Relaxed surfaces of Al2BeSiN4 (I-4)

Miller indices refer to the conventional cell with roughly a = 4.2 Å, c = 8.4 Å. A slab's termination, or an adsorbate's site, needn't be the most stable one. Unless it was free, the lattice is the bulk crystal's, which may come from another functional.

A (102) slab (14 Al, 7 Be, 28 N and 7 Si atoms), relaxed in r2SCAN with the first 24 atoms held:
56
Lattice="4.2251 0 0 0 11.9054 0 0 0 22.9763" pbc="T T F"
N 3.148 10.45 9.936
N 3.259 1.49 10.004
Si 0 2.954 10.009
Al 0 5.93 10.009
N 3.078 7.413 10.033
Al 0 8.907 10.009
Be 0 11.883 10.009
N 3.19 4.368 10.064
N 1.036 2.998 11.424
Al 2.113 1.454 11.498
Be 2.113 4.431 11.498
N 1.147 5.943 11.492
Si 2.113 7.407 11.498
Al 2.113 10.383 11.498
N 0.966 11.866 11.521
N 1.077 8.822 11.552
N 3.148 7.451 12.913
N 3.19 1.37 13.04
Al 0 2.931 12.986
N 3.078 4.414 13.01
Al 0 5.908 12.986
Be 0 8.884 12.986
N 3.259 10.396 12.98
Si 0 11.86 12.986
N 3.25 1.61 7.005
N 3.207 7.353 7.036
N 3.317 4.465 7.054
N 3.138 10.413 7.067
Al 4.064 0.071 7.187
Al 4.072 8.888 7.178
Be 4.026 2.984 7.267
Si 4.017 5.932 7.272
Al 2.13 1.508 8.44
N 1.068 6.018 8.43
Al 2.107 4.434 8.464
Be 2.094 7.434 8.473
N 1.163 8.936 8.478
Si 2.129 10.415 8.485
N 1.114 11.82 8.532
N 0.974 2.975 8.554
N 1.048 11.903 14.425
N 1.147 2.946 14.512
Si 2.117 4.411 14.527
N 1.069 5.824 14.527
Al 2.117 7.338 14.531
N 1.042 8.87 14.508
Al 2.118 10.391 14.496
Be 2.12 1.463 14.563
Be 4.042 5.875 15.697
Si 4.045 8.821 15.691
Al 4.066 0.003 15.839
Al 4.025 2.942 15.826
N 3.177 4.517 15.856
N 3.344 7.36 15.924
N 3.091 1.443 16.021
N 3.284 10.272 15.991

A (100) slab (10 Al, 5 Be, 20 N and 5 Si atoms), relaxed in r2SCAN:
40
Lattice="4.2251 0 0 0 8.3865 0 0 0 24.6637" pbc="T T F"
N 2.548 0.499 7.195
N 1.574 7.802 7.278
Al 4.167 8.359 8.039
Al 2.025 2.032 8.104
Si 0.301 3.94 8.112
Be 1.986 6.596 8.291
N 3.256 3.16 9.042
N 1.064 5.288 8.993
N 0.982 1.063 9.327
N 3.123 7.326 9.271
Si 2.097 0.022 10.229
Al 2.145 4.203 10.17
Al 0.024 6.279 10.242
Be 0.002 2.067 10.253
N 3.132 1.062 11.203
N 0.967 3.19 11.272
N 1.155 7.346 11.275
N 3.196 5.212 11.354
Al 0 0.009 12.332
Al 2.113 2.133 12.332
Si 0 4.196 12.332
Be 2.113 6.298 12.332
N 1.029 5.212 13.309
N 3.258 3.19 13.392
N 3.07 7.346 13.389
N 1.093 1.062 13.46
Si 2.128 0.022 14.435
Be 4.223 2.067 14.411
Al 4.201 6.279 14.421
Al 2.08 4.203 14.493
N 3.243 1.063 15.337
N 1.102 7.326 15.393
N 0.969 3.16 15.622
N 3.161 5.288 15.671
Be 2.239 6.596 16.373
Al 2.2 2.032 16.559
Si 3.924 3.94 16.552
Al 0.059 8.359 16.625
N 2.651 7.802 17.385
N 1.677 0.499 17.469

A (110) slab (8 Al, 4 Be, 16 N and 4 Si atoms), relaxed in r2SCAN with the first 16 atoms held:
32
Lattice="5.1487 0 0 -1.6815 4.8664 0 0 0 24.5045" pbc="T T F"
N 0.069 1.881 9.948
Al 0 0 9.997
Si 1.734 2.433 9.997
N 1.712 4.186 10.046
N 2.548 1.792 11.412
Be 2.574 0 11.491
Al -0.841 2.433 11.491
N -0.81 4.306 11.569
N 1.803 4.314 12.935
Si 0 0 12.985
N -0.022 1.753 13.034
Al 1.734 2.433 12.985
N -0.867 4.226 14.4
Al 2.574 0 14.478
Be -0.841 2.433 14.478
N 2.605 1.873 14.557
N 0.001 1.751 6.981
N 1.815 4.285 6.951
Si 4.997 0.116 7.186
Al 1.6 2.516 7.153
N -0.855 4.208 8.378
Al 2.568 0.006 8.502
Be 4.298 2.435 8.487
N 2.62 1.868 8.551
N 0.086 1.864 15.917
Si 1.743 2.425 16.037
N 1.729 4.179 16.014
Al 0.003 0.001 16.054
Be 2.398 0.106 17.218
N 2.592 1.729 17.339
Al 4.195 2.526 17.316
N -0.696 4.266 17.464

A (112) slab (10 Al, 5 Be, 20 N and 5 Si atoms), relaxed in r2SCAN with the first 16 atoms held:
40
Lattice="5.1487 0 0 0 5.9752 0 0 0 26.0467" pbc="T T F"
N 1.703 2.938 11.787
N 4.282 4.56 11.826
N 1.612 0.049 11.915
N 4.225 1.415 11.907
Si 5.097 0 12.467
Be 2.522 1.494 12.467
Al 5.097 2.988 12.467
Al 2.522 4.481 12.467
N 5.119 5.926 14.22
N 2.549 1.572 14.26
N 5.027 3.037 14.348
N 2.491 4.403 14.34
Al 3.363 0 14.9
Al 0.789 1.494 14.9
Si 3.363 2.988 14.9
Be 0.789 4.481 14.9
N 2.719 4.526 6.993
N 5.118 0.165 7.111
N 2.525 1.357 7.124
Al 1.029 4.804 7.548
Si 3.489 0.017 7.551
Be 1.024 1.224 7.716
Al 3.105 2.929 7.652
N 0.863 1.583 9.406
N 0.811 4.384 9.397
N 3.449 5.901 9.381
N 3.352 3.026 9.499
Al 4.245 1.468 10.028
Si 1.681 2.991 10.039
Be 4.243 4.491 10.003
Al 1.709 5.967 10.043
N 3.421 2.898 16.627
N 3.333 0.165 16.703
N 0.646 4.562 16.663
Be 4.253 1.493 17.013
N 0.811 1.412 17.057
Al 1.701 3.152 17.44
Al 4.014 4.534 17.385
Si 1.725 5.777 17.396
N 2.442 4.577 18.485
